Relaxed structures: Cmcm TiSi2(021) on P63/mcm Y5Si3(10-10)

6 cells of TiSi2(021) on 3 of Y5Si3(10-10), with [100] along [1-213]; the film is strained by +3.2% and −3.1% in the plane and +0.1% along its normal. The learned potential PET-MAD placed the film on the substrate, for up to three pairs of terminations. DFT then relaxed up to 6 Å on each side of the interface, with the rest of the substrate held and the rest of the film rigid, and the same atoms of each slab alone.

The interface (132 Si, 48 Ti and 60 Y atoms), relaxed in r2SCAN+rVV10:
240
Lattice="6.3778 8.4368 0 -12.7556 8.4368 0 0 0 40.32" pbc="T T F"
Si -1.586 2.404 7.23
Si -4.77 6.027 7.232
Si 1.608 6.027 7.232
Si -7.964 10.841 7.23
Si -1.586 10.841 7.23
Si -4.77 14.464 7.232
Y -9.567 8.442 7.64
Y -6.379 8.428 7.64
Y -3.189 8.442 7.64
Y -0.001 8.428 7.64
Y 3.188 8.442 7.64
Y -6.379 16.865 7.64
Y -4.799 3.236 8.071
Y 1.579 3.236 8.071
Y -1.613 5.195 8.07
Y -4.799 11.673 8.071
Y -7.991 13.632 8.07
Y -1.613 13.632 8.07
Y -1.597 2.166 10.031
Y -4.785 6.266 10.03
Y 1.593 6.266 10.03
Si -7.978 7.477 9.997
Si -1.6 7.477 9.997
Si 4.777 7.477 9.997
Si -11.165 9.392 9.998
Si -4.787 9.392 9.998
Si 1.591 9.392 9.998
Y -7.975 10.603 10.031
Y -1.597 10.603 10.031
Y -4.785 14.703 10.03
Y -4.788 3.198 11.784
Y 1.59 3.198 11.784
Y -1.594 5.238 11.783
Y -4.788 11.635 11.784
Y -7.972 13.675 11.783
Y -1.594 13.675 11.783
Y 0 0 12.439
Y -9.567 8.437 12.439
Y -6.378 8.437 12.439
Y -3.189 8.437 12.439
Y 0 8.437 12.439
Y 3.189 8.437 12.439
Si -1.594 2.557 12.882
Si -4.783 5.88 12.882
Si 1.594 5.88 12.882
Si -7.972 10.993 12.882
Si -1.594 10.993 12.882
Si -4.783 14.317 12.882
Si -7.972 6.775 14.432
Si -1.594 6.775 14.432
Si 4.783 6.775 14.432
Si -11.161 10.099 14.432
Si -4.783 10.099 14.432
Si 1.594 10.099 14.432
Y -6.378 4.218 14.875
Y -3.189 4.218 14.875
Y 0 4.218 14.875
Y 3.189 4.218 14.875
Y -6.378 12.655 14.875
Y -3.189 12.655 14.875
Y -11.184 7.406 15.539
Y -4.788 7.382 15.545
Y 1.582 7.4 15.501
Y 4.771 9.443 15.522
Y -8.013 9.48 15.507
Y -1.592 9.488 15.568
Si -1.664 3.24 17.183
Si 1.701 5.144 17.233
Si -4.753 13.575 17.23
Y -7.857 6.389 17.288
Y -1.612 6.417 17.282
Y 4.713 6.386 17.343
Y -4.943 10.405 17.25
Y -11.079 10.49 17.261
Y 1.559 10.5 17.312
Si -1.347 11.726 17.334
Si -8.055 11.773 17.257
Si -4.924 5.154 17.364
Y 1.633 7.385 19.168
Y -1.229 0.95 19.336
Y -0.02 4.121 19.306
Y -10.726 7.303 19.34
Y -8.196 9.681 19.259
Y -3.243 12.319 19.329
Y -1.437 9.4 19.411
Y -3.183 4.174 19.488
Y -6.382 12.795 19.494
Y -4.691 7.338 19.603
Y -6.474 4.304 20.046
Y 3.06 4.299 19.977
Si -5.418 10.121 20.042
Si -11.143 10.254 20
Si -1.287 6.545 20.125
Si -7.695 7.02 20.064
Si 4.417 6.712 20.182
Si 1.499 10.154 20.183
Si -1.542 2.953 21.426
Si 0.779 5.778 21.375
Si -6.681 8.663 21.445
Si 2.982 8.723 21.368
Si -2.647 14.14 21.397
Si -4.659 11.646 21.577
Si -4.395 5.073 21.835
Si -2.326 7.794 21.806
Si -9.657 10.427 21.836
Si -5.604 16.25 21.783
Si -0.202 10.516 21.882
Si -7.568 13.497 21.889
Ti 0.923 3.442 22.505
Ti 3.062 6.425 22.548
Ti -4.347 9.224 22.524
Ti -1.764 5.337 22.633
Ti -6.539 6.393 22.575
Ti 0.363 8.143 22.647
Ti -7.092 10.992 22.587
Ti -2.264 11.94 22.598
Ti -9.152 8.096 22.678
Ti 5.162 9.164 22.675
Ti 2.436 11.02 22.671
Ti -4.991 13.838 22.704
Si -9.289 12.396 23.263
Si 0.297 12.419 23.292
Si -3.94 6.798 23.364
Si -11.366 9.511 23.374
Si -1.827 9.552 23.386
Si -7.129 15.238 23.435
Si 0.872 5.683 23.726
Si 2.944 8.575 23.742
Si -1.267 2.935 23.758
Si -6.531 8.546 23.775
Si -4.424 11.341 23.843
Si -2.334 14.158 23.759
Si -0.979 6.914 24.546
Si -8.419 9.745 24.539
Si 1.103 9.763 24.549
Si -3.123 4.144 24.563
Si -6.327 12.561 24.561
Si -4.19 15.396 24.565
Si 1.727 3.033 24.935
Si 3.832 5.846 24.967
Si -5.72 5.853 24.968
Si -3.584 8.67 24.979
Si 5.99 8.667 25.025
Si -1.45 11.481 24.978
Ti -0.431 4.481 25.605
Ti -7.872 7.293 25.615
Ti 1.681 7.29 25.594
Ti -5.756 10.102 25.617
Ti 3.82 10.103 25.606
Ti -3.619 12.923 25.623
Ti -3.17 6.287 25.883
Ti -10.597 9.097 25.899
Ti -1.044 9.086 25.882
Ti -8.496 11.903 25.871
Ti 1.085 11.908 25.876
Ti -6.36 14.708 25.908
Si -0.004 2.1 26.537
Si 2.108 4.893 26.518
Si -5.335 7.709 26.533
Si 4.226 7.71 26.534
Si -3.199 10.529 26.537
Si -1.075 13.341 26.527
Si -2.618 3.837 26.907
Si -0.492 6.649 26.907
Si -7.932 9.462 26.907
Si 1.634 9.462 26.907
Si -5.806 12.274 26.907
Si -3.681 15.086 26.907
Si -4.494 5.041 27.749
Si -2.368 7.853 27.749
Si -9.809 10.665 27.749
Si -0.242 10.665 27.749
Si -7.683 13.478 27.749
Si -5.557 16.29 27.749
Si 0.345 3.979 28.11
Si -7.096 6.792 28.11
Si 2.471 6.792 28.11
Si -4.97 9.604 28.11
Si 4.597 9.604 28.11
Si -2.844 12.416 28.11
Ti -1.783 5.394 28.734
Ti -9.224 8.206 28.734
Ti 0.343 8.206 28.734
Ti -7.098 11.018 28.734
Ti 2.469 11.018 28.734
Ti -4.972 13.83 28.734
Ti 0.754 1.578 29.003
Ti 2.88 4.39 29.003
Ti -4.561 7.202 29.003
Ti 5.006 7.203 29.003
Ti -2.435 10.015 29.003
Ti -0.309 12.827 29.003
Si -1.368 3.011 29.672
Si 0.758 5.824 29.672
Si -6.683 8.636 29.672
Si 2.884 8.636 29.672
Si -4.557 11.448 29.672
Si -2.431 14.26 29.672
Si -3.933 4.709 30.07
Si -1.807 7.521 30.07
Si -9.248 10.334 30.07
Si 0.319 10.334 30.07
Si -7.122 13.146 30.07
Si -4.996 15.958 30.07
Si 1.621 3.108 30.865
Si -5.82 5.92 30.865
Si 3.747 5.92 30.865
Si -3.694 8.732 30.865
Si 5.872 8.732 30.865
Si -1.568 11.545 30.865
Si -3.147 2.111 31.298
Si -1.021 4.923 31.298
Si -8.462 7.735 31.298
Si 1.105 7.735 31.298
Si -6.336 10.547 31.298
Si -4.21 13.36 31.298
Ti -3.21 6.317 31.897
Ti -10.651 9.13 31.897
Ti -1.084 9.13 31.897
Ti -8.525 11.942 31.897
Ti 1.042 11.942 31.897
Ti -6.399 14.754 31.897
Ti -0.592 2.486 32.129
Ti 1.534 5.299 32.129
Ti -5.907 8.111 32.129
Ti 3.66 8.111 32.129
Ti -3.781 10.923 32.129
Ti -1.655 13.736 32.129
Si -2.646 3.936 32.823
Si -10.087 6.749 32.823
Si -0.52 6.749 32.823
Si -7.961 9.561 32.823
Si 1.606 9.561 32.823
Si -5.835 12.373 32.823
Si 1.808 2.976 33.177
Si -5.633 5.789 33.177
Si 3.933 5.789 33.177
Si -3.507 8.601 33.177
Si 6.059 8.601 33.177
Si -1.381 11.413 33.177

The strained slab of Cmcm TiSi2(021) alone (96 Si and 48 Ti atoms), relaxed in r2SCAN+rVV10:
144
Lattice="6.3778 8.4368 0 -12.7556 8.4368 0 0 0 25.6" pbc="T T F"
Si -1.474 3.056 6.935
Si 0.652 5.868 6.935
Si -6.789 8.68 6.935
Si 2.778 8.68 6.935
Si -4.663 11.492 6.935
Si -2.537 14.305 6.935
Si -4.425 4.896 7.214
Si -2.299 7.708 7.214
Si -9.74 10.521 7.214
Si -0.173 10.521 7.214
Si -7.614 13.333 7.214
Si -5.488 16.145 7.214
Ti 0.945 3.526 7.954
Ti -6.496 6.339 7.954
Ti 3.07 6.339 7.954
Ti -4.37 9.151 7.954
Ti 5.196 9.151 7.954
Ti -2.244 11.963 7.954
Ti -1.716 5.329 8.225
Ti -9.157 8.141 8.225
Ti 0.409 8.141 8.225
Ti -7.031 10.954 8.225
Ti 2.535 10.954 8.225
Ti -4.905 13.766 8.225
Si -3.917 6.715 8.75
Si -11.358 9.528 8.75
Si -1.791 9.528 8.75
Si -9.232 12.34 8.75
Si 0.335 12.34 8.75
Si -7.106 15.152 8.75
Si -1.281 2.915 9.235
Si 0.846 5.728 9.235
Si -6.595 8.54 9.235
Si 2.971 8.54 9.235
Si -4.469 11.352 9.235
Si -2.343 14.165 9.235
Si -3.144 4.14 10.034
Si -1.018 6.953 10.034
Si -8.459 9.765 10.034
Si 1.108 9.765 10.034
Si -6.333 12.577 10.034
Si -4.207 15.389 10.034
Si 1.744 3.015 10.408
Si -5.697 5.827 10.408
Si 3.87 5.828 10.408
Si -3.571 8.64 10.408
Si 5.996 8.64 10.408
Si -1.445 11.452 10.408
Ti -0.408 4.452 11.087
Ti -7.849 7.265 11.087
Ti 1.718 7.265 11.087
Ti -5.723 10.077 11.087
Ti 3.844 10.077 11.087
Ti -3.597 12.889 11.087
Ti -3.162 6.265 11.375
Ti -10.602 9.077 11.375
Ti -1.036 9.077 11.375
Ti -8.476 11.89 11.375
Ti 1.09 11.89 11.375
Ti -6.35 14.702 11.375
Si 0.008 2.058 11.987
Si 2.134 4.871 11.987
Si -5.307 7.683 11.987
Si 4.26 7.683 11.987
Si -3.181 10.495 11.987
Si -1.055 13.307 11.987
Si -2.6 3.813 12.38
Si -0.474 6.625 12.38
Si -7.915 9.437 12.38
Si 1.652 9.437 12.38
Si -5.789 12.25 12.38
Si -3.663 15.062 12.38
Si -4.476 5.016 13.222
Si -2.351 7.829 13.222
Si -9.791 10.641 13.222
Si -0.225 10.641 13.222
Si -7.665 13.453 13.222
Si -5.539 16.266 13.222
Si 0.362 3.955 13.584
Si -7.079 6.767 13.584
Si 2.488 6.767 13.584
Si -4.953 9.58 13.584
Si 4.614 9.58 13.584
Si -2.827 12.392 13.584
Ti -1.766 5.369 14.207
Ti -9.206 8.181 14.207
Ti 0.36 8.181 14.207
Ti -7.08 10.994 14.207
Ti 2.486 10.994 14.207
Ti -4.954 13.806 14.207
Ti 0.772 1.554 14.476
Ti 2.898 4.366 14.476
Ti -4.543 7.178 14.476
Ti 5.024 7.178 14.476
Ti -2.417 9.991 14.476
Ti -0.291 12.803 14.476
Si -1.351 2.987 15.145
Si 0.775 5.799 15.145
Si -6.666 8.611 15.145
Si 2.901 8.611 15.145
Si -4.54 11.424 15.145
Si -2.414 14.236 15.145
Si -3.916 4.685 15.544
Si -1.79 7.497 15.544
Si -9.231 10.309 15.544
Si 0.336 10.309 15.544
Si -7.105 13.122 15.544
Si -4.979 15.934 15.544
Si 1.638 3.084 16.339
Si -5.803 5.896 16.339
Si 3.764 5.896 16.339
Si -3.677 8.708 16.339
Si 5.89 8.708 16.339
Si -1.551 11.52 16.339
Si -3.13 2.086 16.771
Si -1.004 4.899 16.771
Si -8.445 7.711 16.771
Si 1.122 7.711 16.771
Si -6.319 10.523 16.771
Si -4.193 13.335 16.771
Ti -3.192 6.293 17.37
Ti -10.633 9.105 17.37
Ti -1.066 9.105 17.37
Ti -8.507 11.918 17.37
Ti 1.06 11.918 17.37
Ti -6.381 14.73 17.37
Ti -0.575 2.462 17.602
Ti 1.551 5.274 17.602
Ti -5.89 8.087 17.602
Ti 3.677 8.087 17.602
Ti -3.764 10.899 17.602
Ti -1.638 13.711 17.602
Si -2.629 3.912 18.296
Si -10.069 6.724 18.296
Si -0.503 6.724 18.296
Si -7.944 9.537 18.296
Si 1.623 9.537 18.296
Si -5.818 12.349 18.296
Si 1.825 2.952 18.65
Si -5.616 5.764 18.65
Si 3.951 5.764 18.65
Si -3.49 8.576 18.65
Si 6.077 8.576 18.65
Si -1.364 11.389 18.65

The interface (132 Si, 48 Ti and 60 Y atoms), relaxed in r2SCAN+rVV10:
240
Lattice="6.3778 8.4368 0 -12.7556 8.4368 0 0 0 40.32" pbc="T T F"
Y 1.583 2.402 7.097
Y -7.967 6.036 7.099
Y -1.589 6.036 7.099
Y -4.795 10.839 7.097
Y 1.583 10.839 7.097
Y -7.967 14.473 7.099
Si -1.599 3.218 7.289
Si -4.786 5.213 7.294
Si 1.592 5.213 7.294
Si -7.977 11.655 7.289
Si -1.599 11.655 7.289
Si -4.786 13.65 7.294
Y -11.163 7.401 8.934
Y -4.786 7.401 8.934
Y 1.592 7.401 8.934
Y -7.974 9.471 8.932
Y -1.597 9.471 8.932
Y 4.781 9.471 8.932
Y -3.187 4.219 9.628
Y 0.001 4.215 9.63
Y 3.19 4.219 9.628
Y -6.377 12.652 9.63
Y -3.187 12.656 9.628
Y 0.001 12.652 9.63
Si -7.971 6.79 9.92
Si -1.593 6.79 9.92
Si 4.784 6.79 9.92
Si -11.155 10.083 9.917
Si -4.778 10.083 9.917
Si 1.6 10.083 9.917
Si -1.594 2.544 11.591
Si -4.784 5.892 11.592
Si 1.594 5.892 11.592
Si -7.972 10.981 11.591
Si -1.594 10.981 11.591
Si -4.784 14.329 11.592
Y 0 0 12.01
Y -9.567 8.437 12.01
Y -6.378 8.437 12.01
Y -3.189 8.437 12.01
Y 0 8.437 12.01
Y 3.189 8.437 12.01
Y -4.783 3.192 12.667
Y 1.594 3.192 12.667
Y -1.594 5.245 12.667
Y -4.783 11.629 12.667
Y -7.972 13.682 12.667
Y -1.594 13.682 12.667
Y -1.594 2.165 14.445
Y -4.783 6.272 14.445
Y 1.594 6.272 14.445
Si -7.972 7.542 14.445
Si -1.594 7.542 14.445
Si 4.783 7.542 14.445
Si -11.161 9.332 14.445
Si -4.783 9.332 14.445
Si 1.594 9.332 14.445
Y -7.972 10.602 14.445
Y -1.594 10.602 14.445
Y -4.783 14.709 14.445
Y 1.416 3.186 16.197
Y -4.78 11.704 16.213
Y -7.919 13.676 16.224
Y -4.753 3.192 16.316
Y -1.671 5.234 16.297
Y -1.706 13.712 16.302
Y -6.41 8.303 16.811
Y -0.011 8.438 16.815
Y 3.178 8.412 16.789
Y -3.164 8.531 16.866
Y -9.529 8.584 16.874
Y -6.362 16.823 16.948
Si 1.506 5.827 17.261
Si -4.641 5.882 17.32
Si -1.601 11.015 17.339
Si -1.643 2.521 17.367
Si -7.545 11.009 17.448
Si -4.706 14.367 17.37
Si -5.375 10.336 18.634
Si -1.601 6.81 18.727
Si 4.638 6.795 18.702
Si -11.014 10.104 18.721
Si -7.992 6.913 18.826
Si 1.632 10.05 18.786
Y -9.536 12.677 19.121
Y -6.435 4.391 19.267
Y -0.042 4.089 19.399
Y -3.275 12.338 19.463
Y 1.679 7.303 19.713
Y -4.826 7.691 19.654
Y -6.411 13.091 19.765
Y -3.3 4.475 19.881
Y -1.153 9.404 19.907
Y 4.437 9.333 19.976
Y -10.69 7.388 20.059
Y -8.076 9.742 20.081
Si 0.641 1.402 20.849
Si -5.485 10.461 21.117
Si 4.077 6.344 21.232
Si 1.912 3.312 21.487
Si -5.624 5.975 21.536
Si -3.49 9.095 21.637
Si -1.394 11.706 21.58
Si -1.147 5.268 21.845
Si -4.329 13.605 21.896
Si -3.348 2.328 21.962
Si -8.493 7.895 22.063
Si 0.847 8.1 22.122
Ti -8.527 12.267 22.572
Ti -0.641 2.837 22.747
Ti -5.385 3.749 22.737
Ti 1.468 5.601 22.748
Ti -3.238 6.658 22.688
Ti -6.477 15.068 22.669
Ti -10.577 9.433 22.758
Ti -8.078 5.55 22.865
Ti -5.92 8.402 22.851
Ti 3.497 8.387 22.927
Ti -1.153 9.438 22.894
Ti -3.75 11.281 22.938
Si -2.773 4.197 23.419
Si -10.283 7.002 23.44
Si -8.049 9.863 23.416
Si -5.995 12.612 23.398
Si -0.713 6.973 23.502
Si -0.237 0.449 23.638
Si 1.431 9.842 23.576
Si 2.026 3.21 23.85
Si 4.043 5.991 23.768
Si -5.429 5.966 23.881
Si -1.2 11.637 23.946
Si -3.362 8.807 23.954
Si -1.976 1.588 24.686
Si 0.137 4.383 24.675
Si -7.305 7.181 24.697
Si 2.225 7.16 24.717
Si -5.227 10.053 24.685
Si -3.056 12.854 24.743
Si -7.748 11.732 25.04
Si -5.662 14.524 25.044
Si -4.541 3.298 25.125
Si -2.463 6.09 25.091
Si -9.846 8.918 25.099
Si -0.318 8.892 25.197
Ti 0.714 1.908 25.707
Ti 2.839 4.728 25.732
Ti 4.959 7.546 25.701
Ti -6.713 4.736 25.76
Ti -4.62 7.533 25.758
Ti -2.48 10.353 25.782
Ti -2.015 3.72 26.04
Ti -9.47 6.535 26.035
Ti 0.083 6.509 26.049
Ti -7.336 9.346 26.021
Ti 2.233 9.336 26.05
Ti -5.219 12.166 26.038
Si -11.637 7.961 26.633
Si -7.383 13.59 26.642
Si -4.172 5.144 26.676
Si -2.073 7.944 26.68
Si -9.494 10.777 26.653
Si 0.08 10.782 26.683
Si -1.469 1.268 27.047
Si 0.657 4.081 27.047
Si -6.784 6.893 27.047
Si 2.782 6.893 27.047
Si -4.658 9.705 27.047
Si -2.532 12.518 27.047
Si -3.346 2.472 27.889
Si -1.22 5.284 27.889
Si -8.661 8.097 27.889
Si 0.906 8.097 27.889
Si -6.535 10.909 27.889
Si -4.409 13.721 27.889
Si -5.948 4.223 28.25
Si -3.822 7.035 28.25
Si -11.262 9.847 28.25
Si -1.696 9.847 28.25
Si -9.137 12.66 28.25
Si -7.011 15.472 28.25
Ti -0.635 2.825 28.874
Ti -8.075 5.637 28.874
Ti 1.491 5.637 28.874
Ti -5.949 8.449 28.874
Ti 3.617 8.449 28.874
Ti -3.824 11.262 28.874
Ti -3.412 4.634 29.142
Ti -10.853 7.446 29.142
Ti -1.286 7.446 29.142
Ti -8.727 10.258 29.142
Ti 0.839 10.258 29.142
Ti -6.601 13.071 29.142
Si -0.22 0.443 29.812
Si 1.906 3.255 29.812
Si -5.535 6.067 29.812
Si 4.032 6.067 29.812
Si -3.409 8.879 29.812
Si -1.283 11.692 29.812
Si -2.785 2.14 30.21
Si -0.659 4.953 30.21
Si -8.1 7.765 30.21
Si 1.467 7.765 30.21
Si -5.974 10.577 30.21
Si -3.848 13.389 30.21
Si -4.672 3.351 31.005
Si -2.546 6.164 31.005
Si -9.987 8.976 31.005
Si -0.42 8.976 31.005
Si -7.861 11.788 31.005
Si -5.735 14.601 31.005
Si 0.127 2.354 31.438
Si -7.314 5.167 31.438
Si 2.253 5.167 31.438
Si -5.188 7.979 31.438
Si 4.379 7.979 31.438
Si -3.062 10.791 31.438
Ti -2.062 3.748 32.037
Ti -9.502 6.561 32.037
Ti 0.064 6.561 32.037
Ti -7.376 9.373 32.037
Ti 2.19 9.373 32.037
Ti -5.25 12.185 32.037
Ti -4.759 5.542 32.269
Ti -12.2 8.354 32.269
Ti -2.633 8.354 32.269
Ti -10.074 11.167 32.269
Ti -0.507 11.167 32.269
Ti -7.948 13.979 32.269
Si -1.498 1.368 32.963
Si 0.628 4.18 32.963
Si -6.813 6.992 32.963
Si 2.754 6.992 32.963
Si -4.687 9.805 32.963
Si -2.561 12.617 32.963
Si -4.485 3.22 33.316
Si -2.359 6.032 33.316
Si -9.8 8.844 33.316
Si -0.233 8.844 33.316
Si -7.674 11.657 33.316
Si -5.548 14.469 33.316

The interface (132 Si, 48 Ti and 60 Y atoms), relaxed in r2SCAN+rVV10:
240
Lattice="6.3778 8.4368 0 -12.7556 8.4368 0 0 0 40.32" pbc="T T F"
Y -1.595 1.085 7.238
Y -4.78 7.353 7.236
Y 1.597 7.353 7.236
Y -7.973 9.522 7.238
Y -1.595 9.522 7.238
Y -4.78 15.79 7.236
Y -6.375 4.222 7.811
Y -3.182 4.218 7.805
Y 0.003 4.222 7.811
Y -9.56 12.655 7.805
Y -6.375 12.659 7.811
Y -3.182 12.655 7.805
Si -7.974 6.803 8.086
Si -1.596 6.803 8.086
Si 4.782 6.803 8.086
Si -11.155 10.066 8.08
Si -4.778 10.066 8.08
Si 1.6 10.066 8.08
Si -1.594 2.568 9.738
Si -4.777 5.871 9.739
Si 1.601 5.871 9.739
Si -7.971 11.005 9.738
Si -1.594 11.005 9.738
Si -4.777 14.307 9.739
Y -12.753 8.436 10.178
Y -9.564 8.44 10.18
Y -6.375 8.436 10.178
Y -3.186 8.44 10.18
Y 0.002 8.436 10.178
Y 3.192 8.44 10.18
Y -4.784 3.181 10.836
Y 1.594 3.181 10.836
Y -1.596 5.257 10.836
Y -4.784 11.618 10.836
Y -7.974 13.694 10.836
Y -1.596 13.694 10.836
Y -1.594 2.165 12.609
Y -4.783 6.272 12.609
Y 1.594 6.272 12.609
Si -7.972 7.542 12.609
Si -1.594 7.542 12.609
Si 4.783 7.542 12.609
Si -11.161 9.332 12.609
Si -4.783 9.332 12.609
Si 1.594 9.332 12.609
Y -7.972 10.602 12.609
Y -1.594 10.602 12.609
Y -4.783 14.709 12.609
Y -4.783 3.192 14.387
Y 1.594 3.192 14.387
Y -1.594 5.245 14.387
Y -4.783 11.629 14.387
Y -7.972 13.682 14.387
Y -1.594 13.682 14.387
Y 0 0 15.044
Y -9.567 8.437 15.044
Y -6.378 8.437 15.044
Y -3.189 8.437 15.044
Y 0 8.437 15.044
Y 3.189 8.437 15.044
Si -1.536 10.98 15.411
Si -4.842 14.329 15.395
Si -1.618 2.542 15.527
Si -4.688 5.898 15.527
Si 1.638 5.901 15.533
Si -8.051 10.984 15.51
Si -11.141 10.162 16.935
Si -7.954 6.845 17.037
Si -1.685 6.731 17.066
Si 4.762 6.877 17.098
Si -4.808 9.995 17.081
Si 1.594 10.011 17.187
Y -3.203 12.672 17.172
Y -6.334 4.271 17.339
Y -6.388 12.622 17.349
Y -0.016 4.261 17.402
Y -3.198 4.195 17.562
Y -9.546 12.663 17.597
Y -11.107 7.438 17.828
Y -1.713 9.415 17.899
Y -7.833 9.461 18.235
Y -1.744 1.159 18.419
Y 1.779 7.339 18.413
Y -4.784 7.378 18.497
Si -1.667 11.687 19.25
Si -4.71 13.726 19.44
Y -11.225 10.217 19.716
Y -8.274 6.052 19.803
Y -4.513 10.903 19.828
Y -7.343 14.814 19.825
Si 1.087 4.943 19.893
Si -7.843 11.831 19.861
Si -1.2 3.634 19.972
Y -1.44 6.752 20
Si -4.629 4.862 20.083
Y 0.865 10.417 20.064
Si 3.125 6.076 21.229
Si -3.701 8.643 21.17
Si -0.548 0.378 21.261
Si -5.965 6.27 21.355
Si -1.884 11.941 21.486
Si -3.269 2.369 21.645
Si 0.752 7.974 21.608
Si -9.008 8.148 21.619
Si 1.489 3.467 21.673
Si -6.74 10.8 21.715
Si -4.482 13.535 21.765
Si -1.385 4.999 21.984
Ti -1.449 9.475 22.411
Ti -5.601 3.877 22.487
Ti -3.546 6.485 22.498
Ti -8.791 12.271 22.483
Ti -6.202 8.435 22.578
Ti 3.32 8.391 22.554
Ti -10.995 9.473 22.64
Ti -0.871 2.7 22.701
Ti -6.715 15.02 22.666
Ti 1.13 5.635 22.757
Ti -8.324 5.663 22.832
Ti -4.09 11.157 22.813
Si 1.188 9.846 23.146
Si -0.991 7.071 23.237
Si -8.394 9.823 23.249
Si -10.525 7.023 23.271
Si -6.256 12.61 23.285
Si -3.107 4.108 23.357
Si 3.767 6.018 23.625
Si -3.611 8.733 23.628
Si -0.436 0.348 23.711
Si -5.718 6.001 23.726
Si -1.415 11.586 23.755
Si 1.824 3.158 23.907
Si -2.297 1.535 24.52
Si -5.444 9.938 24.548
Si -0.14 4.343 24.573
Si 1.992 7.214 24.551
Si -7.541 7.254 24.551
Si -3.301 12.802 24.574
Si -4.878 3.273 24.915
Si -2.705 6.07 24.911
Si -0.599 8.928 24.852
Si -8.029 11.73 24.916
Si -10.156 8.907 24.956
Si -5.887 14.516 24.96
Ti 0.419 1.898 25.61
Ti -7.002 4.736 25.59
Ti 2.569 4.758 25.61
Ti -4.867 7.523 25.572
Ti 4.676 7.522 25.57
Ti -2.772 10.33 25.573
Ti -0.183 6.536 25.839
Ti 1.923 9.348 25.834
Ti -2.318 3.688 25.868
Ti -9.729 6.53 25.872
Ti -7.626 9.358 25.865
Ti -5.488 12.13 25.861
Si -4.461 5.135 26.494
Si -11.903 7.952 26.504
Si -2.334 7.952 26.471
Si -9.772 10.779 26.505
Si -0.228 10.761 26.482
Si -7.65 13.575 26.494
Si -1.749 1.265 26.882
Si 0.377 4.077 26.882
Si -7.064 6.889 26.882
Si 2.503 6.889 26.882
Si -4.938 9.701 26.882
Si -2.812 12.514 26.882
Si -3.625 2.468 27.724
Si -1.499 5.281 27.724
Si -8.94 8.093 27.724
Si 0.627 8.093 27.724
Si -6.814 10.905 27.724
Si -4.688 13.717 27.724
Si -6.227 4.219 28.085
Si -4.101 7.031 28.085
Si -11.542 9.844 28.085
Si -1.975 9.844 28.085
Si -9.416 12.656 28.085
Si -7.29 15.468 28.085
Ti -0.914 2.821 28.709
Ti -8.355 5.633 28.709
Ti 1.212 5.633 28.709
Ti -6.229 8.446 28.709
Ti 3.338 8.446 28.709
Ti -4.103 11.258 28.709
Ti -3.692 4.63 28.978
Ti -11.133 7.442 28.978
Ti -1.566 7.442 28.978
Ti -9.007 10.255 28.978
Ti 0.56 10.255 28.978
Ti -6.881 13.067 28.978
Si -0.5 0.439 29.647
Si 1.626 3.251 29.647
Si -5.814 6.063 29.647
Si 3.752 6.063 29.647
Si -3.688 8.876 29.647
Si -1.563 11.688 29.647
Si -3.064 2.137 30.045
Si -0.938 4.949 30.045
Si -8.379 7.761 30.045
Si 1.188 7.761 30.045
Si -6.253 10.573 30.045
Si -4.127 13.386 30.045
Si -4.951 3.348 30.84
Si -2.825 6.16 30.84
Si -10.266 8.972 30.84
Si -0.7 8.972 30.84
Si -8.14 11.785 30.84
Si -6.014 14.597 30.84
Si -0.153 2.35 31.273
Si -7.593 5.163 31.273
Si 1.973 5.163 31.273
Si -5.468 7.975 31.273
Si 4.099 7.975 31.273
Si -3.342 10.787 31.273
Ti -2.341 3.745 31.872
Ti -9.782 6.557 31.872
Ti -0.215 6.557 31.872
Ti -7.656 9.369 31.872
Ti 1.911 9.369 31.872
Ti -5.53 12.182 31.872
Ti -5.038 5.538 32.104
Ti -12.479 8.351 32.104
Ti -2.913 8.351 32.104
Ti -10.353 11.163 32.104
Ti -0.787 11.163 32.104
Ti -8.227 13.975 32.104
Si -1.778 1.364 32.798
Si 0.349 4.176 32.798
Si -7.092 6.988 32.798
Si 2.474 6.989 32.798
Si -4.966 9.801 32.798
Si -2.84 12.613 32.798
Si -4.764 3.216 33.152
Si -2.639 6.028 33.152
Si -10.079 8.841 33.152
Si -0.513 8.841 33.152
Si -7.953 11.653 33.152
Si -5.827 14.465 33.152
